Relaxed structures from a DFT study of W(CH3)2(CH) adsorbed on W(110)

They can include metastable forms and reference structures, such as a clean host or a free molecule. Learned potentials proposed many of the starting structures, and made any amorphous part.

A slab (C3H7W65), relaxed in rev-vdW-DF2 with the first 32 atoms held:
75
Lattice="10.9878 0 0 -3.6626 10.3594 0 0 0 25" pbc="T T F"
W 0 0 6
W 2.747 0 6
W 5.494 0 6
W 8.241 0 6
W -0.916 2.59 6
W 1.831 2.59 6
W 4.578 2.59 6
W 7.325 2.59 6
W -1.831 5.18 6
W 0.916 5.18 6
W 3.663 5.18 6
W 6.41 5.18 6
W -2.747 7.769 6
W 0 7.769 6
W 2.747 7.769 6
W 5.494 7.769 6
W 0.916 1.295 8.243
W 3.663 1.295 8.243
W 6.41 1.295 8.243
W 9.156 1.295 8.243
W 0 3.885 8.243
W 2.747 3.885 8.243
W 5.494 3.885 8.243
W 8.241 3.885 8.243
W -0.916 6.475 8.243
W 1.831 6.475 8.243
W 4.578 6.475 8.243
W 7.325 6.475 8.243
W -1.831 9.064 8.243
W 0.916 9.064 8.243
W 3.663 9.064 8.243
W 6.41 9.064 8.243
W 2.739 0.001 10.5
W 5.491 0.002 10.49
W 8.242 0.001 10.497
W 1.827 2.588 10.5
W 4.572 2.594 10.493
W 7.319 2.593 10.486
W 10.062 2.564 10.467
W 0.913 5.184 10.486
W 3.669 5.195 10.475
W 6.408 5.183 10.487
W 9.151 5.188 10.486
W -2.728 7.761 10.502
W 0.011 7.765 10.502
W 2.762 7.786 10.464
W 5.508 7.77 10.494
W -3.655 10.354 10.489
W 9.142 1.288 12.64
W -0.122 3.865 12.605
W 3.667 9.049 12.641
W 0.93 1.337 12.732
W 3.707 1.273 12.661
W 6.41 1.293 12.668
W 2.772 3.855 12.712
W 5.472 3.875 12.66
W 8.206 3.876 12.651
W 1.848 6.458 12.701
W 4.588 6.462 12.653
W 7.33 6.465 12.653
W -1.812 9.083 12.658
W 0.926 9.07 12.654
W 6.434 9.077 12.657
W -0.909 6.462 12.819
C 1.286 3.114 14.131
W 1.047 5.117 14.708
H -1.503 6.886 14.786
H 1.192 2.406 14.988
C -0.735 6.178 15.269
H -1.362 5.499 15.871
H -0.175 6.88 15.93
H 3.462 4.825 16.116
C 2.475 5.272 16.293
H 2.624 6.341 16.528
H 2.017 4.775 17.173

A slab (C3H7W65), relaxed in rev-vdW-DF2 with the first 32 atoms held:
75
Lattice="10.9878 0 0 -3.6626 10.3594 0 0 0 25" pbc="T T F"
W 0 0 6
W 2.747 0 6
W 5.494 0 6
W 8.241 0 6
W -0.916 2.59 6
W 1.831 2.59 6
W 4.578 2.59 6
W 7.325 2.59 6
W -1.831 5.18 6
W 0.916 5.18 6
W 3.663 5.18 6
W 6.41 5.18 6
W -2.747 7.769 6
W 0 7.769 6
W 2.747 7.769 6
W 5.494 7.769 6
W 0.916 1.295 8.243
W 3.663 1.295 8.243
W 6.41 1.295 8.243
W 9.156 1.295 8.243
W 0 3.885 8.243
W 2.747 3.885 8.243
W 5.494 3.885 8.243
W 8.241 3.885 8.243
W -0.916 6.475 8.243
W 1.831 6.475 8.243
W 4.578 6.475 8.243
W 7.325 6.475 8.243
W -1.831 9.064 8.243
W 0.916 9.064 8.243
W 3.663 9.064 8.243
W 6.41 9.064 8.243
W 0.014 0.001 10.494
W 8.256 0.017 10.464
W -0.915 2.591 10.497
W 1.839 2.584 10.489
W 4.571 2.59 10.5
W 7.322 2.592 10.49
W 0.906 5.154 10.467
W 3.658 5.178 10.5
W 6.403 5.184 10.493
W 9.151 5.183 10.486
W -2.749 7.773 10.487
W -0.006 7.778 10.486
W 2.744 7.774 10.486
W 5.501 7.785 10.475
W -0.896 10.35 10.502
W 1.843 10.354 10.502
W 9.161 1.279 12.641
W -0.014 3.878 12.64
W 1.708 6.454 12.605
W 0.941 1.308 12.657
W 3.682 1.314 12.658
W 6.42 1.301 12.654
W 2.761 3.927 12.732
W 5.539 3.863 12.661
W 8.241 3.883 12.668
W 4.603 6.445 12.712
W -0.951 6.466 12.651
W 7.303 6.465 12.66
W 3.68 9.049 12.701
W -1.826 9.055 12.652
W 6.419 9.052 12.653
W 0.923 9.051 12.819
C 3.118 5.705 14.132
W 2.879 7.708 14.707
H 0.329 9.48 14.781
H 3.024 4.998 14.99
C 1.095 8.772 15.266
H 0.467 8.094 15.867
H 1.653 9.475 15.927
H 5.274 7.425 16.149
C 4.285 7.875 16.309
H 4.434 8.948 16.533
H 3.815 7.391 17.189

A slab (C3H7W65), relaxed in rev-vdW-DF2 with the first 32 atoms held:
75
Lattice="10.9878 0 0 -3.6626 10.3594 0 0 0 25" pbc="T T F"
W 0 0 6
W 2.747 0 6
W 5.494 0 6
W 8.241 0 6
W -0.916 2.59 6
W 1.831 2.59 6
W 4.578 2.59 6
W 7.325 2.59 6
W -1.831 5.18 6
W 0.916 5.18 6
W 3.663 5.18 6
W 6.41 5.18 6
W -2.747 7.769 6
W 0 7.769 6
W 2.747 7.769 6
W 5.494 7.769 6
W 0.916 1.295 8.243
W 3.663 1.295 8.243
W 6.41 1.295 8.243
W 9.156 1.295 8.243
W 0 3.885 8.243
W 2.747 3.885 8.243
W 5.494 3.885 8.243
W 8.241 3.885 8.243
W -0.916 6.475 8.243
W 1.831 6.475 8.243
W 4.578 6.475 8.243
W 7.325 6.475 8.243
W -1.831 9.064 8.243
W 0.916 9.064 8.243
W 3.663 9.064 8.243
W 6.41 9.064 8.243
W 2.732 0.015 10.502
W 5.486 0.006 10.489
W -0.911 2.589 10.486
W 1.823 2.599 10.502
W 4.581 2.583 10.5
W 7.325 2.585 10.5
W -1.819 5.191 10.475
W 0.927 5.2 10.464
W 3.666 5.177 10.49
W 6.416 5.175 10.493
W -2.743 7.769 10.487
W -0.004 7.783 10.494
W 2.748 7.771 10.497
W 5.499 7.765 10.486
W 4.557 10.341 10.467
W -3.653 10.357 10.486
W 9.179 1.173 12.605
W 1.815 6.474 12.641
W 3.661 9.049 12.64
W 3.674 1.319 12.658
W 6.445 1.322 12.731
W -0.02 3.896 12.701
W 2.749 3.897 12.654
W 5.458 3.92 12.661
W 8.205 3.899 12.712
W -0.931 6.479 12.653
W 4.576 6.474 12.668
W 7.323 6.45 12.66
W 6.413 9.028 12.651
W -1.842 9.066 12.652
W 0.919 9.092 12.657
W 0.901 1.297 12.819
C 8.001 2.252 14.131
W 9.97 2.692 14.707
H 1.501 0.879 14.782
H 7.366 1.928 14.99
C 0.578 1.365 15.266
H 0.148 0.547 15.867
H 1.054 2.126 15.928
H 8.896 4.859 16.137
C -1.34 4.077 16.306
H -0.381 4.574 16.54
H 9.338 3.474 17.184

A slab (C3H7W65), relaxed in rev-vdW-DF2 with the first 32 atoms held:
75
Lattice="10.9878 0 0 -3.6626 10.3594 0 0 0 25" pbc="T T F"
W 0 0 6
W 2.747 0 6
W 5.494 0 6
W 8.241 0 6
W -0.916 2.59 6
W 1.831 2.59 6
W 4.578 2.59 6
W 7.325 2.59 6
W -1.831 5.18 6
W 0.916 5.18 6
W 3.663 5.18 6
W 6.41 5.18 6
W -2.747 7.769 6
W 0 7.769 6
W 2.747 7.769 6
W 5.494 7.769 6
W 0.916 1.295 8.243
W 3.663 1.295 8.243
W 6.41 1.295 8.243
W 9.156 1.295 8.243
W 0 3.885 8.243
W 2.747 3.885 8.243
W 5.494 3.885 8.243
W 8.241 3.885 8.243
W -0.916 6.475 8.243
W 1.831 6.475 8.243
W 4.578 6.475 8.243
W 7.325 6.475 8.243
W -1.831 9.064 8.243
W 0.916 9.064 8.243
W 3.663 9.064 8.243
W 6.41 9.064 8.243
W 0.012 0.031 10.47
W 1.834 2.59 10.494
W 4.59 2.575 10.486
W 7.33 2.582 10.506
W 10.064 2.602 10.485
W 3.648 5.141 10.464
W 0.903 5.18 10.485
W 6.4 5.172 10.506
W 9.136 5.19 10.497
W -2.751 7.787 10.487
W -0.002 7.768 10.484
W 2.74 7.774 10.482
W 5.507 7.759 10.48
W -0.897 10.358 10.485
W 1.847 10.354 10.489
W 4.602 10.352 10.508
W 0.967 1.315 12.611
W 2.735 3.876 12.634
W 4.442 6.436 12.621
W -1.788 9.075 12.645
W 3.705 1.301 12.657
W 6.416 1.269 12.663
W 9.141 1.288 12.72
W -0.012 3.891 12.653
W 5.507 3.924 12.737
W 8.279 3.85 12.668
W -0.933 6.473 12.668
W 1.781 6.468 12.66
W 7.354 6.483 12.742
W 3.663 8.994 12.714
W 0.934 9.053 12.66
W 6.467 9.125 12.726
C 5.801 5.605 14.129
W 5.637 7.638 14.605
H 9.141 0.924 14.749
C 6.033 10.272 14.681
H 5.801 4.954 15.03
H 10.618 0.085 15.255
H 5.312 9.734 15.366
C 5.918 7.726 16.74
H 6.274 6.745 17.096
H 6.625 8.498 17.083
H 4.938 7.923 17.219
